Relaxed structures: amorphous La39Si39Ta22 oxynitride with 23% N

A learned potential made each cell by melting and quenching, and set its density. DFT then relaxed only the atoms.

A cell of the glass (La11N11O37Si11Ta6), relaxed in r2SCAN:
76
Lattice="10.3158 0 0 0 10.3158 0 0 0 10.3158" pbc="T T T"
O 1.443 8.582 0.202
O 7.225 8.312 0.531
O 0.004 0.725 0.586
N 5.128 2.157 0.821
O 2.459 2.675 0.817
Ta 8.884 1.781 1.125
N 4.808 6.371 1.324
N 10.243 3.545 1.352
O 7.706 3.514 1.476
La 2.695 9.979 1.504
N 7.375 0.627 1.56
Si 5.808 1.148 2.023
O 8.777 6.296 2.003
O 4.998 10.028 2.109
La 5.606 4.157 2.212
N 2.386 5.27 2.164
Ta 1.531 3.651 2.501
Si 3.617 6.411 2.52
Ta 8.91 4.559 2.622
La 6.986 8.512 2.7
O 2.912 7.857 2.765
La 0.587 7.287 2.852
O 9.335 1.629 3.136
O 9.338 9.087 3.143
O 5.796 2.027 3.404
O 2.324 2.416 3.778
N 0.239 4.651 3.755
O 7.489 4.571 3.916
O 4.353 5.711 3.931
O 1.313 10.074 4.035
Ta 9.527 0.201 4.325
O 7.751 0.086 5.005
O 7.409 7.694 5.04
Ta 2.225 0.973 5.141
O 4 0.504 5.173
N 0.632 6.889 5.245
Si 0.842 5.228 5.268
O 0.193 1.729 5.543
O 2.399 4.798 5.537
Si 3.888 5.522 5.576
La 6.103 1.711 5.706
La 7.507 5.556 6.113
O 3.83 7.028 6.105
O 9.758 9.252 6.084
O 10.238 4.396 6.354
N 4.938 4.489 6.486
Si 0.164 7.793 6.592
Si 9.911 2.79 6.669
Ta 7.625 8.792 6.661
N 8.233 2.629 6.799
O 2.048 0.368 6.909
O 6.101 9.993 7.084
O 9.086 7.109 7.156
La 3.746 8.843 7.311
O 6.675 7.412 7.53
N 1.208 8.154 7.889
O 0.403 2.522 8.059
Si 4.938 4.142 8.164
O 6.085 2.928 8.283
Si 7.746 3.043 8.38
O 8.39 9.383 8.424
La 0.284 0.095 8.624
O 8.123 4.587 8.638
O 3.681 3.304 8.934
O 5.291 5.397 9.18
Si 1.446 7.354 9.398
O 8.232 1.969 9.525
La 1.237 4.264 9.53
N 2.753 6.279 9.464
La 8.16 6.787 9.485
O 4.696 8.147 9.459
O 3.411 0.653 9.709
La 6.391 10.059 9.671
O 0.165 6.375 9.773
Si 4.348 6.605 9.963
Si 3.742 2.174 10.202

A cell of the glass (La11N12O40Si12Ta7), relaxed in r2SCAN:
82
Lattice="10.5552 0 0 0 10.5552 0 0 0 10.5552" pbc="T T T"
O 0.356 8.649 0.099
O 8.096 9.705 0.288
Ta 1.677 5.317 0.687
Si 5.659 7.703 0.879
La 3.753 10.524 0.995
O 0.395 1.492 1.203
O 4.649 2.233 1.186
O 7.268 7.553 1.364
O 3.225 4.548 1.578
N 1.976 7.093 1.669
Si 0.795 8.378 1.655
O 7.36 2.746 1.901
O 0.426 4.876 2.023
Ta 8.195 9.29 2.219
Si 3.868 3.21 2.27
La 8.581 4.821 2.313
N 4.747 8.034 2.346
O 9.832 8.071 2.265
N 1.541 9.793 2.259
N 6.447 10.399 2.437
Si 0.419 0.484 2.497
O 2.623 2.4 2.925
N 9.336 0.2 2.961
Ta 6.253 1.731 3.113
Ta 3.238 7.152 3.325
N 5.079 3.398 3.438
O 9.5 3.185 3.78
O 6.964 5.415 3.829
O 7.392 8.524 3.848
N 4.47 0.512 3.868
Ta 5.477 9.297 3.857
O 0.812 1.207 3.977
O 4.266 5.762 4.066
Si 5.577 4.772 4.295
La 0.994 3.946 4.436
O 1.633 6.469 4.422
Ta 2.75 1.094 4.61
Ta 9.162 1.449 4.622
O 3.629 8.477 4.601
N 7.265 1.769 4.702
O 2.831 2.616 5.641
Si 0.748 6.783 5.775
O 10.518 8.18 5.76
O 5.901 9.293 5.772
O 5.7 4.473 5.92
O 10.29 5.508 5.904
O 2.187 10.489 5.978
O 8.818 10.463 5.967
La 8.164 8.069 6.116
O 10.143 2.209 6.168
La 6.649 0.8 6.996
O 1.898 6.701 7.001
La 3.791 8.911 7.148
Si 6.569 4.581 7.279
La 0.207 10.426 7.294
O 4.437 0.851 7.513
O 7.575 5.843 7.472
O 1.491 4.218 7.56
O 7.379 3.204 7.652
La 9.782 3.81 7.998
O 4.735 7.033 7.961
La 3.299 2.705 8.071
Si 1.843 5.654 8.296
O 9.724 8.251 8.363
O 7.167 9.28 8.35
O 5.4 4.517 8.481
O 1.718 8.905 8.492
O 10.493 1.672 9.03
Si 4.654 5.955 9.154
Si 0.56 7.986 9.196
N 3.095 5.337 9.382
N 0.682 6.264 9.448
O 6.609 0.974 9.542
La 8.072 6.942 9.697
Si 6.794 9.926 9.828
O 2.403 1.363 9.948
Si 0.927 1.986 10.305
La 6.606 3.164 10.317
O 1.042 3.615 10.3
O 8.368 4.685 10.341
N 5.587 6.278 10.509
N 5.418 9.15 10.491

A cell of the glass (La12N12O39Si12Ta6), relaxed in r2SCAN:
81
Lattice="10.547 0 0 0 10.547 0 0 0 10.547" pbc="T T T"
La 10.484 2.392 0.119
Ta 8.51 5.262 0.064
O 5.918 0.153 0.35
O 4.03 2.982 0.434
Si 5.015 9.387 0.45
O 10.473 6.448 0.499
O 0.559 10.467 0.634
La 6.451 2.215 1.001
O 8.613 1.218 1.101
O 1.431 4.185 1.06
Ta 1.636 6.092 1.243
O 8.738 9.086 1.233
O 9.269 4.009 1.37
O 7.387 5.84 1.56
O 1.685 1.781 2.008
O 4.858 9.006 2.033
Si 8.877 10.485 2.05
Si 1.15 0.195 2.126
N 3.51 5.259 2.085
Ta 2.943 3.32 2.223
La 6.968 7.936 2.292
O 2.282 9.874 2.806
N 10.231 0.037 3.093
O 4.556 2.428 3.077
N 1.451 6.711 3.051
O 7.603 10.348 3.093
O 7.048 2.968 3.359
La 8.779 4.633 3.581
Ta 2.934 5.773 3.94
O 8.781 7.15 3.888
N 2.183 3.902 3.951
Si 5.793 2.42 4.243
O 4.874 6.11 4.201
La 4.008 9.739 4.214
O 10.505 2.22 4.526
Si 10.199 0.611 4.725
Si 7.272 10.289 4.728
N 5.971 0.83 4.866
N 6.739 8.648 4.958
Si 0.899 3.472 5.087
La 0.26 7.889 5.1
Si 7.809 7.336 5.219
O 7.161 5.813 5.35
O 2.823 7.892 5.299
N 10.428 4.775 5.442
N 8.71 0.271 5.577
O 0.776 10.335 5.563
N 5.511 3.327 5.697
Ta 5.238 5.211 5.91
O 3.625 0.591 6.098
N 3.314 5.537 6.207
O 1.63 2.915 6.43
O 8.769 7.587 6.488
Si 2.82 7.079 6.728
Ta 5.234 1.223 6.964
O 1.253 6.999 7.159
Si 8.654 0.649 7.338
O 7.329 1.66 7.443
La 1.829 0.823 7.523
O 5.654 10.091 7.595
La 7.812 3.951 7.683
O 5.899 5.707 7.661
La 1.118 4.701 7.793
O 9.926 1.496 7.887
O 3.622 7.746 8.036
La 6.798 8.226 8.057
O 8.528 9.851 8.265
N 4.352 2.091 8.379
O 1.504 9.185 8.767
O 9.664 4.343 9.14
O 3.329 4.619 9.11
O 1.866 2.517 9.301
Si 2.801 8.439 9.332
Si 3.427 3.008 9.426
O 8.254 6.896 9.555
N 7.039 4.174 9.923
La 9.996 8.634 9.869
O 3.664 9.565 10.101
La 5.09 5.636 10.18
O 2.543 7.213 10.411
O 5.729 8.012 10.378

A cell of the glass (La11N11O37Si11Ta6), relaxed in r2SCAN:
76
Lattice="10.3158 0 0 0 10.3158 0 0 0 10.3158" pbc="T T T"
Si 0.566 1.6 0.084
La 3.418 3.096 0.2
O 6.725 2.042 0.509
N 0.771 10.308 0.462
O 7.459 7.493 0.698
La 8.934 9.622 0.697
Si 5.939 0.656 0.783
N 4.589 7.29 1.045
O 4.402 0.933 1.135
Si 1.422 6.039 1.163
La 8.647 3.578 1.285
La 2.68 9.315 1.25
O 0.563 2.562 1.433
O 10.305 5.335 1.449
O 1.259 7.482 1.87
O 2.56 5.147 1.992
Ta 6.195 6.63 2.06
O 6.715 10.2 2.067
O 7.668 5.42 2.174
O 5.08 5.235 2.886
O 2.496 0.65 2.954
O 3.472 3.079 2.957
O 9.277 9.127 2.998
Si 3.605 4.691 3.138
La 9.462 6.619 3.425
N 6.562 7.754 3.528
Si 6.429 9.448 3.554
O 8.555 2.92 3.709
La 0.959 2.158 3.773
Ta 4.106 1.328 3.857
O 4.908 9.884 3.914
O 5.722 2.515 4.378
Si 9.129 9.693 4.505
O 3.194 5.051 4.662
O 7.552 5.232 4.755
N 7.458 10.021 4.805
O 10.036 0.631 4.947
Ta 7.342 3.38 5.075
N 0.58 5.636 5.239
O 2.706 7.602 5.25
N 3.202 1.337 5.439
O 9.568 8.358 5.393
Si 2.229 6.1 5.588
La 6.241 6.595 5.999
O 1.055 3.117 6.12
O 8.925 3.721 6.413
Si 0.096 4.457 6.36
Si 7.049 0.093 6.456
O 7.279 1.752 6.595
O 5.971 4.286 6.574
La 3.654 3.341 6.674
La 2.987 9.38 6.659
N 5.668 9.635 7.047
N 2.796 5.609 7.165
O 8.274 6.944 7.275
O 8.389 9.928 7.338
La 9.971 1.591 7.394
Ta 9.762 8.419 7.355
O 0.703 9.861 7.372
O 0.957 7.356 7.739
O 0.312 4.866 7.964
Si 1.548 5.916 8.272
O 4.49 2.435 8.596
La 6.604 3.18 8.599
Si 5.415 9.004 8.612
N 5.978 7.297 8.65
N 3.771 8.618 8.906
Ta 7.751 6.781 9.216
O 1.589 2.235 9.287
O 9.226 8.112 9.251
O 7.886 4.967 9.571
O 4.868 4.881 9.725
Ta 4.159 6.69 9.666
O 9.332 1.784 9.769
O 6.169 9.943 9.813
N 2.113 6.009 9.883

A cell of the glass (La11N12O38Si11Ta7), relaxed in r2SCAN:
79
Lattice="10.4341 0 0 0 10.4341 0 0 0 10.4341" pbc="T T T"
O 5.957 2.1 0.042
Si 7.482 2.742 0.318
O 3.535 6.821 0.275
N 9.631 8.955 0.435
O 4.243 4.169 0.736
O 1.714 5.147 0.665
O 6.075 7.04 0.946
Ta 7.88 7.786 0.905
O 8.091 1.31 1.002
Si 3.234 5.4 1.082
Ta 6.356 0.194 1.272
O 1.844 9.063 1.342
O 0.686 0.782 1.385
O 10 3.777 1.414
N 7.41 4.038 1.367
O 4.437 10.211 1.526
Si 0.256 9.548 1.619
Ta 2.698 0.716 1.671
N 8.739 6.475 1.898
Si 8.833 4.777 2.012
N 7.026 9.158 2.219
O 3.649 5.744 2.629
La 4.42 7.98 2.57
O 2.977 2.182 2.731
O 6.133 1.597 2.816
La 9.58 1.905 2.877
La 5.737 4.509 2.935
N 10.245 9.479 3.249
O 8.916 4.319 3.63
O 2.463 10.225 3.669
O 6.124 6.858 4.129
La 8.058 8.787 4.305
Si 6.518 1.596 4.396
Si 1 9.948 4.387
N 8.075 0.98 4.633
O 6.229 3.137 4.914
N 0.5 1.1 4.96
La 2.952 1.927 5.112
O 5.29 0.756 5.187
N 3.939 7.891 5.257
O 9.434 7.338 5.546
La 9.94 5.035 5.6
Si 5.536 7.333 5.601
N 1.196 8.77 5.743
Si 9.393 1.04 5.812
O 2.853 4.16 5.943
O 6.311 8.785 5.978
Si 10.106 8.491 6.521
O 9.18 2.48 6.578
O 3.159 10.414 6.628
Ta 2.872 8.337 6.689
N 9.295 9.959 6.664
O 5.706 6.242 6.757
Ta 5.331 10.375 6.991
La 7.066 3.358 7.238
Si 2.444 4.883 7.321
O 8.49 5.395 7.413
O 0.834 4.761 7.47
O 6.858 0.748 7.6
O 2.745 6.521 7.573
O 4.597 8.837 7.937
N 4.361 1.602 8.021
O 10.033 7.666 7.975
O 0.977 1.451 8.359
Si 8.999 6.438 8.542
Ta 2.559 0.589 8.578
O 2.98 4.098 8.67
O 2.062 9.199 8.687
O 5.673 4.192 8.847
La 8.785 0.144 9.043
La 5.36 6.665 9.07
O 7.778 7.199 9.313
O 8.373 2.762 9.383
Ta 4.385 2.924 9.5
O 9.928 5.753 9.649
La 0.502 3.617 9.691
La 1.234 7.382 10.068
O 6.807 9.762 10.092
N 2.986 1.512 10.319

A cell of the glass (La11N11O37Si11Ta6), relaxed in r2SCAN:
76
Lattice="10.3158 0 0 0 10.3158 0 0 0 10.3158" pbc="T T T"
O 2.116 0.897 0.122
La 1.555 3.398 0.262
O 8.163 5.478 0.544
O 7.329 8.933 0.928
Si 8.944 4.099 1.041
O 3.157 5.132 0.995
O 5.771 6.944 1.018
La 1.099 7.017 1.188
O 4.284 0.393 1.441
O 0.637 9.551 1.519
Ta 5.305 8.979 1.708
O 5.32 3.988 1.806
O 7.85 3.181 1.871
Ta 7.495 6.769 1.926
O 10.191 4.53 2.019
O 2.886 2.854 2.243
Si 3.738 4.211 2.231
O 9.23 7.542 2.163
O 6.334 0.311 2.622
La 8.719 9.857 2.633
N 3.768 8.369 2.74
Si 6.657 3.843 2.782
La 2.491 0.507 2.99
O 6.672 8.065 3.239
N 7.225 5.383 3.263
O 0.234 1.193 3.564
O 3.58 5.04 3.581
O 1.458 6.983 3.783
Si 5.85 1.125 3.956
N 6.305 2.805 4.086
Si 2.894 7.835 4.103
O 4.307 1.029 4.406
La 9.701 4.539 4.674
O 6.887 0.367 5.002
O 9.166 6.845 5.044
N 2.154 9.036 5.046
Si 10.239 1.032 5.145
Si 3.45 5.213 5.209
La 6.53 6.824 5.209
O 3.804 6.902 5.205
O 9.695 9.737 5.202
Ta 0.403 8.019 5.322
O 9.246 2.253 5.585
Si 6.094 3.48 5.688
N 4.754 4.458 5.928
N 1.972 4.728 5.889
N 7.436 4.545 6.018
O 1.108 1.2 6.242
Si 6.582 0.492 6.589
La 3.083 2.446 6.732
N 5.886 2.105 6.826
N 0.914 7.307 6.987
O 5.756 9.461 7.02
O 9.768 4.796 7.41
O 7.928 0.441 7.507
La 3.052 8.534 7.458
Ta 1.407 5.481 7.738
Ta 7.913 5.07 7.759
O 7.019 6.745 7.927
La 9.703 2.001 8.036
O 3.332 0.445 8.113
O 3.192 6.163 8.206
O 1.551 3.404 8.251
Si 5.832 2.577 8.523
N 6.949 3.812 8.777
O 4.341 3.108 8.967
La 7.197 9.051 8.963
O 5.948 1.169 9.389
O 10.01 0.148 9.475
O 0.927 5.637 9.645
La 4.925 5.479 9.661
O 1.74 8.657 9.677
Ta 4.158 0.438 9.834
N 4.811 9 9.937
O 9.541 3.177 10.173
Si 1.007 9.976 10.279
